Relaxed point defects in Al7Sb2Te8 (P1)

Each is one defect in a periodic cell, named by the atoms that it adds and removes. Nearby atoms may have rearranged, and its site needn't be the most stable one. Unless it was free, the lattice is the bulk crystal's, which may come from another functional.

One interstitial Te atom (Al42Sb12Te49, charge -2), relaxed in r2SCAN+rVV10:
103
Lattice="-9.75 0.001 6.9346 2.4378 -0.0218 13.6684 -0.0233 21.3453 -0.0295" pbc="T T T"
Sb -0.055 0.012 2.356
Te -0.099 8.522 2.452
Te -3.653 2.163 2.596
Te -3.517 6.527 2.649
Te 0.112 12.831 2.627
Sb 0.036 17.097 2.635
Te 0.01 4.379 2.707
Te -3.72 10.783 2.668
Al -1.156 10.644 3.418
Al -1.35 14.95 3.41
Al -1.145 2.067 3.532
Al -1.236 19.315 3.478
Sb -4.951 21.327 5.459
Te -1.331 6.515 5.933
Te -4.974 12.814 5.924
Sb -4.857 4.311 6.037
Te -5.008 16.864 5.97
Te -4.771 8.509 6.092
Te -8.609 10.573 6.139
Te -1.298 10.564 6.073
Te -8.442 14.845 6.136
Te -1.111 14.855 6.066
Te -8.652 19.203 6.144
Te -1.393 19.254 6.136
Te -1.355 2.02 6.192
Te -8.659 2.086 6.197
Al -6.049 2.019 6.73
Al -6.019 19.25 6.665
Al 1.059 6.308 6.775
Al -2.592 12.778 6.843
Al -2.51 17 6.806
Al -2.323 4.347 6.878
Al -6.269 6.41 6.852
Al -6.041 10.695 6.882
Al -9.619 4.393 6.988
Te -2.526 8.519 9.317
Te 1.137 14.73 9.258
Te -5.973 19.363 9.339
Te -5.929 2.055 9.42
Te 1.236 2.177 9.405
Te 1.376 6.513 9.433
Te -6.225 14.862 9.37
Te 1.186 19.192 9.369
Te -2.471 4.47 9.535
Te -5.954 6.474 9.508
Te -6.167 10.749 9.538
Te 1.155 10.76 9.457
Te -2.362 12.826 9.5
Sb -2.402 16.987 9.455
Sb -1.786 0.007 9.842
Al 0.068 4.359 10.246
Al -0.141 8.555 10.224
Al 0.17 16.916 10.179
Al -7.116 17.11 10.24
Al -3.387 2.088 10.333
Al -7.189 4.243 10.29
Al -7.466 8.531 10.302
Al -3.605 10.625 10.287
Al -3.854 14.922 10.276
Al -3.457 19.292 10.28
Sb -7.991 21.334 11.516
Sb -0.117 21.312 12.233
Te -0.095 12.784 12.69
Te -3.795 6.535 12.806
Te -7.416 12.782 12.777
Te -0.105 16.832 12.827
Sb -7.289 4.157 12.933
Sb 0.041 4.333 12.888
Te -7.226 8.448 12.949
Te 0.089 8.496 12.88
Te -3.736 10.557 12.943
Te -3.598 14.843 12.933
Te -7.441 17.115 12.866
Te -3.723 19.174 12.922
Te -3.706 2.096 12.966
Al -1.137 19.206 13.516
Al -8.346 19.608 13.547
Al -8.358 1.735 13.567
Al -1.141 2.046 13.579
Al 2.269 12.75 13.648
Al -1.41 6.413 13.671
Al -8.476 10.655 13.738
Al -1.169 10.684 13.678
Al -5.049 12.754 13.722
Al -4.965 16.994 13.697
Al 2.385 16.967 13.659
Al -4.772 4.364 13.759
Te -6.364 0.007 14.325
Te -1.269 14.757 16.126
Te -4.963 8.508 16.19
Te -1.281 19.232 16.191
Sb -4.886 17.04 16.332
Te -4.962 4.407 16.401
Te -4.763 12.818 16.37
Sb -4.294 0.001 16.772
Al -2.309 16.931 16.996
Al -2.424 4.343 17.062
Al -2.583 8.559 17.112
Al -6.268 14.913 17.138
Al -6.038 19.34 17.135
Al -5.98 2.02 17.187
Al -6.032 10.627 17.152
Te -6.224 6.543 19.69

One interstitial Te atom (Al42Sb12Te49, charge -4), relaxed in r2SCAN+rVV10:
103
Lattice="-9.75 0.001 6.9346 2.4378 -0.0218 13.6684 -0.0233 21.3453 -0.0295" pbc="T T T"
Sb 0.018 0.027 2.092
Te -0.127 8.543 2.469
Te -3.659 2.185 2.632
Te -0.106 4.47 2.617
Te 0.058 12.858 2.638
Sb -0.013 17.076 2.607
Te -3.705 19.269 2.631
Te -3.579 6.514 2.681
Te -3.763 10.783 2.684
Al -1.038 2.017 3.302
Al -1.113 19.429 3.32
Al -1.192 10.667 3.424
Al -1.416 14.985 3.414
Al -4.767 17.036 3.499
Sb -5.515 0.024 4.955
Te -5.01 12.827 5.939
Te -1.169 2.011 5.976
Te -1.362 6.516 5.965
Te -1.143 19.284 6.01
Sb -4.851 4.182 6.111
Te -4.798 8.498 6.101
Te -8.632 10.589 6.141
Te -1.331 10.608 6.082
Te -8.445 14.856 6.144
Te -1.132 14.891 6.071
Te -4.933 17.132 6.138
Te -8.616 2.177 6.156
Te -8.572 19.172 6.159
Al -2.278 4.26 6.813
Al 1.027 6.379 6.811
Al -2.408 17.124 6.825
Al -5.956 1.79 6.87
Al -9.649 4.438 6.901
Al -6.24 6.33 6.88
Al -6.06 10.691 6.889
Al -2.623 12.835 6.852
Al -5.86 19.643 6.901
Te -3.712 0.014 7.803
Te -2.565 8.556 9.323
Te 1.071 14.801 9.33
Te 1.185 2.191 9.448
Te -2.586 4.249 9.441
Te -6.226 14.86 9.379
Te 1.17 19.212 9.449
Te -5.991 6.475 9.54
Te 1.271 6.488 9.476
Te -6.204 10.765 9.545
Te 1.111 10.77 9.476
Te -2.385 12.884 9.501
Sb -2.465 17.184 9.463
Te -6.218 2.053 9.57
Te -6.241 19.377 9.598
Al -3.52 1.732 10.123
Al -3.57 19.613 10.113
Al -3.852 15.046 10.247
Sb -1.54 -0.01 10.342
Al -7.342 4.29 10.312
Al -0.091 4.323 10.251
Al -7.485 8.537 10.308
Al -0.189 8.562 10.252
Al -3.63 10.681 10.282
Al 0.071 16.984 10.265
Al -7.205 17.053 10.317
Te -0.12 12.813 12.737
Sb 0.18 21.323 12.721
Te -3.796 6.595 12.793
Te -7.44 12.819 12.785
Te -3.726 2.14 12.903
Sb -0.016 4.331 12.89
Te 0.069 8.516 12.905
Te -3.759 10.59 12.939
Te -3.563 14.843 12.916
Te -0.143 16.862 12.904
Te -3.708 19.164 12.894
Sb -7.286 4.297 12.96
Te -7.261 8.512 12.966
Te -7.391 16.91 12.969
Sb -6.789 -0.01 13.154
Al -1.197 2.033 13.639
Al 2.378 17.004 13.632
Al -1.169 19.254 13.638
Al -8.367 1.948 13.705
Al -4.734 4.386 13.732
Al -1.435 6.414 13.688
Al -1.192 10.7 13.694
Al -5.057 12.803 13.706
Al 2.265 12.779 13.655
Al -4.878 17.015 13.739
Al -8.32 19.338 13.711
Al -8.51 10.707 13.751
Sb -4.79 0.028 16.181
Te -4.998 8.549 16.177
Te -1.373 14.804 16.255
Te -4.976 4.479 16.379
Te -4.822 12.848 16.362
Sb -4.872 17.041 16.378
Al -2.47 4.301 17.136
Al -2.624 8.547 17.125
Al -6.024 2.12 17.196
Al -6.069 10.657 17.152
Al -6.307 14.958 17.16
Al -6.063 19.303 17.202
Te -6.175 6.592 19.671

One interstitial Te atom (Al42Sb12Te49, charge +1, atomic moments summing to 0.5 μB), loosely relaxed in r2SCAN+rVV10:
103
Lattice="-9.75 0.001 6.9346 2.4378 -0.0218 13.6684 -0.0233 21.3453 -0.0295" pbc="T T T"
Te -0.133 8.509 2.429
Te -3.53 6.573 2.616
Te 0.064 12.802 2.606
Sb -0.067 16.968 2.587
Te -3.7 19.254 2.59
Te -3.646 2.159 2.679
Te -0.118 4.479 2.689
Sb 0.446 0.011 2.906
Al -4.794 4.419 3.439
Al -1.215 10.618 3.399
Al -1.466 14.847 3.382
Al -4.757 16.935 3.363
Al -1.152 19.259 3.415
Al -1.095 2.112 3.492
Sb -5.097 21.306 5.473
Te -1.388 6.561 5.915
Te -5.022 12.808 5.882
Te -1.179 14.798 6.032
Te -5.076 16.831 5.994
Te -1.445 2.075 6.14
Sb -4.923 4.344 6.073
Te -4.821 8.524 6.073
Te -1.35 10.536 6.055
Te -8.492 14.814 6.097
Te -1.439 19.163 6.06
Te -8.704 2.094 6.249
Al 1.161 2.035 6.565
Al -6.135 19.182 6.703
Al -6.107 2.062 6.805
Al 1.001 6.438 6.783
Al -6.34 6.468 6.846
Al -2.662 12.721 6.839
Al -2.571 16.904 6.786
Al -2.39 4.424 6.866
Al -6.103 10.705 6.864
Al -9.691 4.432 6.978
Te -2.966 21.242 8.999
Te 1.091 14.85 9.21
Te 1.481 2.259 9.298
Te -2.585 8.496 9.305
Te -6.197 14.745 9.283
Te 1.222 19.392 9.298
Te 1.32 6.54 9.431
Te 1.098 10.787 9.448
Sb -2.429 16.98 9.425
Te -6.264 19.198 9.383
Te -6.132 2.168 9.488
Te -2.497 4.4 9.521
Te -5.998 6.547 9.489
Te -6.217 10.785 9.52
Te -2.36 12.787 9.486
Al 0.162 17.049 10.112
Al 0.041 4.38 10.229
Al -0.212 8.596 10.227
Al -7.253 16.871 10.201
Al -3.788 19.087 10.242
Al -3.589 2.116 10.35
Al -7.319 4.406 10.259
Al -7.518 8.596 10.304
Al -3.662 10.613 10.271
Al -3.854 14.861 10.26
Sb -0.672 0.849 10.756
Sb -7.597 21.298 12.182
Te -0.149 12.798 12.675
Te -0.175 16.847 12.74
Te -3.84 6.468 12.754
Te -7.469 12.811 12.759
Te -7.47 16.888 12.849
Sb -7.332 4.312 12.908
Sb -0.033 4.292 12.869
Te 0.043 8.507 12.875
Te -3.794 10.549 12.925
Te -3.617 14.837 12.912
Te -3.815 19.277 12.901
Te -3.84 1.914 13.01
Te -7.248 8.512 12.951
Sb 0.306 21.253 13.164
Al -8.577 19.229 13.536
Al -1.456 6.432 13.643
Al 2.212 12.708 13.627
Al 2.313 16.891 13.618
Al -1.211 19.136 13.598
Al -1.224 2.034 13.657
Al -4.787 4.309 13.732
Al -8.539 10.697 13.73
Al -1.233 10.698 13.667
Al -5.104 12.743 13.703
Al -4.968 16.983 13.662
Te -1.367 14.755 16.063
Te -5.013 8.502 16.157
Te -1.336 10.779 16.323
Te -4.824 12.805 16.35
Sb -4.887 17.029 16.306
Te -4.89 4.456 16.388
Sb -4.311 21.324 16.708
Al -2.644 8.585 17.093
Al -6.095 10.611 17.136
Al -6.303 14.897 17.106
Al -5.997 19.295 17.179
Al -5.749 2.106 17.321
Te -6.28 6.528 19.617
Te -6.225 10.519 19.791
Te -6.306 19.154 19.821

One interstitial Te atom (Al42Sb12Te49, charge -1, atomic moments summing to 0.5 μB), loosely relaxed in r2SCAN+rVV10:
103
Lattice="-9.75 0.001 6.9346 2.4378 -0.0218 13.6684 -0.0233 21.3453 -0.0295" pbc="T T T"
Sb -0.102 0.014 2.276
Te -0.097 8.517 2.452
Te -3.665 2.15 2.606
Te 0.12 12.826 2.63
Sb 0.045 17.075 2.629
Te 0.008 4.394 2.711
Te -3.516 6.527 2.65
Te -3.719 10.783 2.668
Al -4.737 16.963 3.349
Al -1.156 10.64 3.418
Al -1.349 14.932 3.413
Al -1.227 19.291 3.447
Al -1.148 2.086 3.506
Sb -5.026 21.329 5.425
Te -1.342 6.501 5.931
Te -4.974 12.816 5.919
Te -4.991 16.898 5.997
Sb -4.853 4.296 6.061
Te -4.763 8.511 6.093
Te -8.606 10.567 6.14
Te -1.295 10.564 6.072
Te -8.433 14.833 6.133
Te -1.111 14.855 6.067
Te -1.362 19.271 6.122
Te -1.338 1.994 6.179
Te -8.673 2.094 6.214
Te -8.672 19.195 6.158
Al -6.047 19.266 6.698
Al -6.069 2.016 6.758
Al 1.047 6.343 6.783
Al -2.596 12.772 6.843
Al -2.486 17.005 6.816
Al -2.313 4.334 6.888
Al -6.257 6.417 6.856
Al -6.04 10.696 6.88
Al -9.624 4.414 6.99
Te 1.146 14.745 9.24
Te -2.523 8.516 9.311
Te -6.197 14.851 9.341
Te 1.256 2.173 9.407
Te 1.371 6.517 9.435
Te 1.201 19.201 9.358
Te -5.996 19.376 9.395
Te -5.95 2.035 9.465
Te -2.462 4.453 9.54
Te -5.946 6.482 9.51
Te -6.164 10.751 9.536
Te 1.158 10.763 9.459
Te -2.344 12.816 9.497
Sb -2.392 17 9.462
Sb -1.802 0.009 9.856
Al 0.078 4.361 10.247
Al -0.146 8.566 10.233
Al 0.181 16.92 10.177
Al -7.108 17.076 10.223
Al -7.188 4.264 10.281
Al -7.466 8.54 10.305
Al -3.602 10.622 10.286
Al -3.831 14.911 10.267
Al -3.461 19.291 10.302
Al -3.395 2.088 10.364
Sb -8.179 -0.006 11.531
Sb -0.126 21.311 12.233
Te -0.092 12.79 12.694
Te -3.787 6.557 12.796
Te -7.41 12.788 12.772
Te -0.105 16.829 12.821
Sb -7.264 4.218 12.922
Sb 0.04 4.337 12.888
Te 0.104 8.501 12.888
Te -3.732 10.549 12.942
Te -3.576 14.822 12.926
Te -7.415 17.045 12.854
Te -3.712 19.151 12.942
Te -3.703 2.118 13.001
Te -7.222 8.46 12.954
Al -1.123 19.201 13.525
Al -8.336 19.481 13.533
Al -8.35 1.851 13.572
Al -1.131 2.049 13.591
Al -1.405 6.427 13.671
Al -8.477 10.668 13.74
Al -1.166 10.687 13.679
Al -5.045 12.742 13.72
Al 2.272 12.738 13.651
Al 2.384 16.939 13.654
Al -4.934 16.958 13.708
Al -4.753 4.401 13.775
Te -6.412 0 14.117
Te -1.269 14.774 16.13
Te -4.962 8.508 16.184
Te -1.283 19.25 16.199
Sb -4.874 17.017 16.343
Te -4.948 4.439 16.418
Te -4.753 12.809 16.367
Sb -4.368 0.002 16.719
Al -2.412 4.347 17.081
Al -2.586 8.563 17.114
Al -6.263 14.889 17.139
Al -5.968 2.075 17.225
Al -6.03 10.623 17.153
Al -6.034 19.293 17.163
Te -6.211 6.542 19.679

One interstitial Te atom (Al42Sb12Te49, charge -3, atomic moments summing to 0.4 μB), relaxed in r2SCAN+rVV10:
103
Lattice="-9.75 0.001 6.9346 2.4378 -0.0218 13.6684 -0.0233 21.3453 -0.0295" pbc="T T T"
Sb -0.146 0.03 1.909
Te -0.127 8.542 2.461
Te -0.102 4.477 2.603
Te 0.057 12.857 2.638
Sb -0.01 17.064 2.605
Te -3.712 2.169 2.659
Te -3.581 6.526 2.684
Te -3.761 10.791 2.681
Te -3.749 19.278 2.657
Al -1.084 2.052 3.247
Al -1.149 19.398 3.276
Al -1.193 10.663 3.424
Al -1.421 14.973 3.415
Al -4.776 17.019 3.513
Sb -5.501 0.022 5.06
Te -1.094 1.979 5.93
Te -1.355 6.487 5.933
Te -5.009 12.826 5.935
Te -1.071 19.311 5.98
Te -8.618 2.199 6.127
Sb -4.838 4.193 6.11
Te -4.783 8.502 6.105
Te -8.625 10.585 6.139
Te -1.326 10.608 6.081
Te -8.433 14.843 6.137
Te -1.119 14.894 6.066
Te -8.56 19.143 6.145
Te -4.903 17.126 6.16
Al -2.248 4.228 6.783
Al 1.022 6.393 6.816
Al -2.622 12.832 6.845
Al -2.364 17.143 6.81
Al -6 1.858 6.881
Al -9.656 4.461 6.886
Al -6.226 6.348 6.887
Al -6.056 10.692 6.89
Al -5.891 19.575 6.926
Te -3.67 0.015 7.743
Te -2.564 8.557 9.316
Te 1.055 14.795 9.33
Te -2.586 4.249 9.409
Te -6.243 14.855 9.393
Te 1.163 2.179 9.491
Te -5.991 6.482 9.549
Te 1.265 6.499 9.48
Te -6.202 10.77 9.544
Te 1.112 10.779 9.476
Te -2.39 12.887 9.494
Sb -2.469 17.174 9.451
Te 1.153 19.216 9.502
Te -6.239 2.028 9.58
Te -6.255 19.403 9.62
Al -3.549 1.781 10.122
Al -3.592 19.558 10.145
Al -0.099 4.345 10.249
Al -3.857 15.031 10.242
Sb -1.612 -0.009 10.279
Al -7.34 4.303 10.308
Al -7.491 8.55 10.312
Al -0.194 8.579 10.259
Al -3.631 10.68 10.281
Al -7.206 17.047 10.328
Al 0.058 16.966 10.281
Te -0.115 12.814 12.737
Sb 0.248 -0.02 12.844
Te -3.788 6.602 12.774
Te -7.436 12.822 12.783
Te -3.703 2.16 12.893
Sb -0.025 4.338 12.884
Te 0.079 8.516 12.91
Te -3.756 10.588 12.936
Te -3.55 14.835 12.908
Te -0.146 16.859 12.918
Te -3.69 19.146 12.903
Sb -7.274 4.32 12.957
Te -7.26 8.512 12.969
Te -7.381 16.894 12.98
Sb -6.678 -0.013 13.333
Al 2.382 16.971 13.627
Al -1.183 2.044 13.664
Al -4.722 4.408 13.727
Al -1.434 6.429 13.691
Al -1.19 10.702 13.694
Al -5.055 12.795 13.702
Al 2.268 12.767 13.654
Al -4.864 16.987 13.744
Al -1.152 19.244 13.668
Al -8.322 1.994 13.769
Al -8.507 10.711 13.753
Al -8.279 19.294 13.785
Sb -4.871 0.029 16.059
Te -4.996 8.548 16.171
Te -1.382 14.798 16.26
Te -4.981 4.489 16.372
Te -4.827 12.849 16.358
Sb -4.876 17.031 16.383
Al -2.477 4.326 17.138
Al -2.628 8.563 17.13
Al -6.025 2.133 17.162
Al -6.069 10.653 17.151
Al -6.318 14.944 17.16
Al -6.059 19.297 17.182
Te -6.156 6.593 19.657

Al in place of one Sb atom (Al43Sb11Te48, charge -4), relaxed in r2SCAN+rVV10:
102
Lattice="-9.75 0.001 6.9346 2.4378 -0.0218 13.6684 -0.0233 21.3453 -0.0295" pbc="T T T"
Te -0.099 8.542 2.429
Te 0.068 12.824 2.616
Sb -0.007 17.025 2.621
Te -3.713 19.227 2.639
Te -3.635 2.159 2.665
Te -0.06 4.476 2.678
Te -3.524 6.51 2.665
Te -3.763 10.77 2.662
Sb 0.403 0.029 2.862
Al -1.197 10.626 3.407
Al -1.414 14.918 3.408
Al -4.747 16.956 3.445
Al -1.172 19.315 3.405
Al -1.094 2.145 3.485
Al -4.846 4.343 3.485
Sb -5.048 21.326 5.483
Te -5.005 12.81 5.918
Te -1.363 6.585 6.005
Te -1.426 2.079 6.109
Sb -4.876 4.342 6.119
Te -4.823 8.51 6.075
Te -1.324 10.56 6.064
Te -8.481 14.829 6.119
Te -1.151 14.82 6.066
Te -5.041 16.843 6.078
Te -1.396 19.148 6.056
Te -8.619 2.117 6.236
Te -8.633 19.163 6.185
Al 1.092 6.206 6.725
Al -2.629 12.747 6.844
Al -6.034 19.243 6.794
Al -6.04 2.052 6.861
Al -2.335 4.405 6.904
Al -6.324 6.419 6.91
Al -6.074 10.686 6.876
Al -2.533 16.948 6.856
Al -9.664 4.405 6.992
Sb -2.375 -0.004 9.05
Te -2.564 8.526 9.316
Te 1.093 14.876 9.285
Te 1.314 6.47 9.447
Te -6.188 14.803 9.387
Te 1.196 19.435 9.412
Te 1.25 1.947 9.477
Te -6.075 2.152 9.497
Te -5.99 6.509 9.523
Te 1.109 10.731 9.455
Te -6.201 10.778 9.531
Te -2.361 12.821 9.495
Sb -2.43 17.078 9.49
Te -6.14 19.284 9.454
Te -2.455 4.368 9.553
Al 0.094 4.232 10.214
Al -0.178 8.49 10.24
Al 0.159 17.098 10.186
Al -3.569 19.417 10.212
Al -3.501 1.964 10.258
Al -7.471 8.544 10.324
Al -3.64 10.629 10.276
Al -3.808 14.948 10.278
Al -7.181 17.003 10.264
Al -7.289 4.328 10.512
Sb -7.636 21.33 12.258
Te -0.145 12.794 12.713
Te -3.789 6.467 12.834
Te -7.465 12.841 12.809
Te -0.144 16.926 12.822
Te -3.651 1.937 12.948
Sb 0.019 4.248 12.861
Te 0.05 8.489 12.895
Te -3.786 10.573 12.934
Te -3.584 14.865 12.941
Te -7.406 16.93 12.915
Te -3.728 19.311 12.93
Al -7.276 4.219 13.008
Te -7.263 8.495 12.955
Sb 0.533 21.289 13.185
Al -1.074 1.918 13.642
Al -8.53 2.13 13.611
Al 2.231 12.73 13.633
Al -8.546 19.298 13.615
Al -1.092 19.348 13.624
Al -4.856 4.237 13.665
Al -1.417 6.343 13.668
Al -8.49 10.67 13.723
Al -1.213 10.665 13.673
Al -5.078 12.785 13.699
Al 2.345 16.944 13.653
Al -4.888 17.074 13.686
Te -4.989 8.505 16.154
Te -1.338 14.762 16.151
Sb -4.867 17.046 16.34
Te -4.894 4.374 16.369
Te -4.826 12.816 16.354
Sb -4.326 0.01 16.744
Al -2.613 8.521 17.093
Al -6.081 10.602 17.127
Al -6.284 14.934 17.122
Al -5.997 19.33 17.202
Al -5.946 2.076 17.25
Te -6.243 6.528 19.642
Te -6.203 10.545 19.789

Al in place of one Te atom (Al43Sb12Te47, charge +1), relaxed in r2SCAN+rVV10:
102
Lattice="-9.75 0.001 6.9346 2.4378 -0.0218 13.6684 -0.0233 21.3453 -0.0295" pbc="T T T"
Te -0.105 8.522 2.399
Te -3.59 19.341 2.543
Te -3.559 2.083 2.608
Te -3.529 6.553 2.629
Sb 0.007 17.006 2.636
Te -0.032 4.432 2.736
Te -3.769 10.798 2.665
Te 0.035 12.77 2.671
Al -4.771 4.34 3.404
Al -1.252 10.567 3.439
Al -4.677 17.023 3.355
Al -1.396 14.896 3.456
Al -1.084 19.3 3.494
Al -1.04 2.087 3.569
Sb -5.108 21.337 5.43
Te -1.416 6.525 5.941
Te -5.063 12.898 5.984
Te -5.019 16.909 6.003
Sb -4.895 4.323 6.053
Te -1.409 10.511 6.077
Te -1.139 14.795 6.105
Te -1.428 19.216 6.145
Te -1.437 2.032 6.214
Te -4.851 8.573 6.15
Te -8.429 14.855 6.177
Te -8.758 19.251 6.222
Te -8.761 2.053 6.276
Al 1.184 2.034 6.722
Al -6.127 19.252 6.732
Al -6.141 2.064 6.776
Al 0.98 6.415 6.793
Al -2.384 4.382 6.944
Al -6.325 6.432 6.855
Al -6.146 10.779 6.888
Al -2.666 12.73 6.856
Al -2.528 16.945 6.851
Al -9.7 4.402 7.015
Te 1.168 10.847 9.219
Te -2.522 8.479 9.309
Te 1.172 14.789 9.275
Te 1.313 2.072 9.415
Te 1.37 6.504 9.427
Te -6.058 19.172 9.427
Te 1.255 19.33 9.355
Te -5.992 2.051 9.465
Te -5.947 6.465 9.501
Te -2.332 12.779 9.513
Sb -2.439 17.009 9.485
Te -2.468 4.428 9.599
Te -6.155 10.695 9.717
Te -6.301 14.489 9.812
Sb -9.202 0.016 9.932
Sb -1.921 0.005 9.854
Al -0.108 8.635 10.134
Al 0.181 16.99 10.137
Al 0.092 4.323 10.227
Al -7.226 4.281 10.291
Al -7.202 16.927 10.331
Al -3.482 2.089 10.437
Al -7.526 8.435 10.362
Al -3.518 10.565 10.375
Al -3.751 14.858 10.384
Al -3.545 19.282 10.377
Al -6.964 12.524 11.883
Sb -0.221 -0.015 12.233
Sb -7.536 21.315 12.283
Te -0.083 12.798 12.691
Te -3.844 6.551 12.809
Te 0.116 8.502 12.812
Te -0.126 16.905 12.779
Sb -7.335 4.301 12.935
Sb -0.029 4.303 12.876
Te -7.272 8.512 12.964
Te -3.664 10.524 12.999
Te -3.403 14.928 13.002
Te -7.462 16.86 12.951
Te -3.875 19.251 13.024
Te -3.888 2.046 13.081
Al -8.531 10.874 13.36
Al -4.969 12.831 13.503
Al -1.232 19.247 13.524
Al -1.269 2.039 13.584
Al -1.434 6.451 13.628
Al 2.267 12.749 13.65
Al -8.55 19.249 13.616
Al -1.112 10.669 13.683
Al 2.351 16.945 13.655
Al -4.937 16.965 13.741
Al -4.816 4.405 13.808
Te -5 8.499 16.209
Te -4.811 12.834 16.221
Te -1.299 14.786 16.157
Sb -4.833 17.041 16.381
Te -4.896 4.434 16.464
Sb -4.34 0.014 16.745
Al -6.076 10.666 17.045
Al -2.629 8.574 17.133
Al -6.216 14.898 17.16
Al -5.98 19.3 17.238
Al -5.917 2.094 17.301
Te -6.281 6.519 19.683
Te -6.224 10.569 19.747

Al in place of one Te atom (Al43Sb12Te47, charge +3), relaxed in r2SCAN+rVV10:
102
Lattice="-9.75 0.001 6.9346 2.4378 -0.0218 13.6684 -0.0233 21.3453 -0.0295" pbc="T T T"
Te -3.576 2.051 2.62
Te -3.527 6.488 2.615
Te 0.083 12.793 2.596
Sb 0.02 17.031 2.614
Te -0.065 4.442 2.733
Te -3.641 10.708 2.678
Sb 0.524 0.008 2.968
Te 0.31 8.447 3.027
Al -4.679 17.029 3.339
Al -4.793 4.27 3.429
Al -1.396 14.913 3.392
Al -1.035 10.583 3.51
Al -1.116 19.293 3.477
Al -1.046 2.072 3.558
Sb -5.126 21.313 5.404
Te -4.937 8.479 5.918
Te -5.082 12.842 5.871
Te -1.528 6.527 5.981
Te -5.05 16.89 5.973
Sb -4.986 4.274 6.073
Te -1.171 14.866 6.054
Te -1.467 19.256 6.127
Te -1.472 2.023 6.202
Te -1.442 10.604 6.167
Te -8.463 14.854 6.168
Te -8.812 2.018 6.283
Al 1.163 19.23 6.642
Al 1.145 1.97 6.7
Al -6.146 19.231 6.707
Al -6.192 1.983 6.784
Al -6.078 10.69 6.817
Al -2.73 12.876 6.839
Al -2.572 16.99 6.839
Al -6.377 6.416 6.858
Al -2.486 4.326 6.955
Al -9.732 4.368 7.017
Al 0.675 5.933 6.963
Al 0.893 11.27 7.083
Te 1.194 14.811 9.217
Te -2.588 8.473 9.348
Te -6.185 14.791 9.345
Te 1.25 19.33 9.321
Te 1.318 2.014 9.384
Te 1.341 6.443 9.44
Te -6.056 19.327 9.385
Te -6.043 2.058 9.474
Te -5.891 6.467 9.494
Te -6.084 10.768 9.482
Te -2.29 12.92 9.464
Sb -2.411 17.045 9.475
Te -2.472 4.385 9.599
Te 1.068 10.768 9.602
Sb -1.928 0.018 9.853
Al -3.54 10.719 10.115
Al 0.184 17.004 10.12
Al 0.069 4.194 10.234
Al -7.243 4.321 10.212
Al -0.215 8.485 10.242
Al -7.138 17.015 10.204
Al -3.84 14.96 10.297
Al -3.557 19.296 10.344
Al -3.53 2.053 10.436
Al -6.975 8.607 10.808
Sb -7.555 21.298 12.247
Sb -0.264 21.303 12.201
Te -7.38 12.653 12.56
Te -3.794 6.41 12.703
Te -0.149 12.833 12.71
Te -3.666 10.715 12.837
Te -7.498 16.887 12.837
Te -0.174 16.864 12.752
Sb -0.065 4.228 12.874
Sb -7.349 4.27 12.879
Te 0.113 8.471 12.896
Te -3.602 14.878 12.962
Te -3.896 19.237 12.991
Te -3.935 2.03 13.091
Al -5.377 8.572 13.12
Al -1.263 19.207 13.502
Al -1.314 1.966 13.607
Al 2.246 12.741 13.611
Al 2.298 16.952 13.649
Al -1.358 6.403 13.663
Al -1.069 10.682 13.711
Al -5.031 16.995 13.732
Al -5.11 12.864 13.752
Al -4.901 4.324 13.898
Te -5.129 8.511 15.964
Te -1.307 14.799 16.097
Te -1.175 19.323 16.179
Te -4.77 12.813 16.36
Sb -4.835 17.052 16.363
Te -4.925 4.451 16.516
Sb -4.344 0.008 16.716
Al -2.627 8.52 16.932
Al -6.1 10.689 17.126
Al -6.241 14.954 17.187
Al -5.999 19.301 17.223
Al -5.931 2.052 17.316
Te -6.353 6.542 19.755
Te -6.214 10.491 19.783
Te -6.343 19.221 19.867
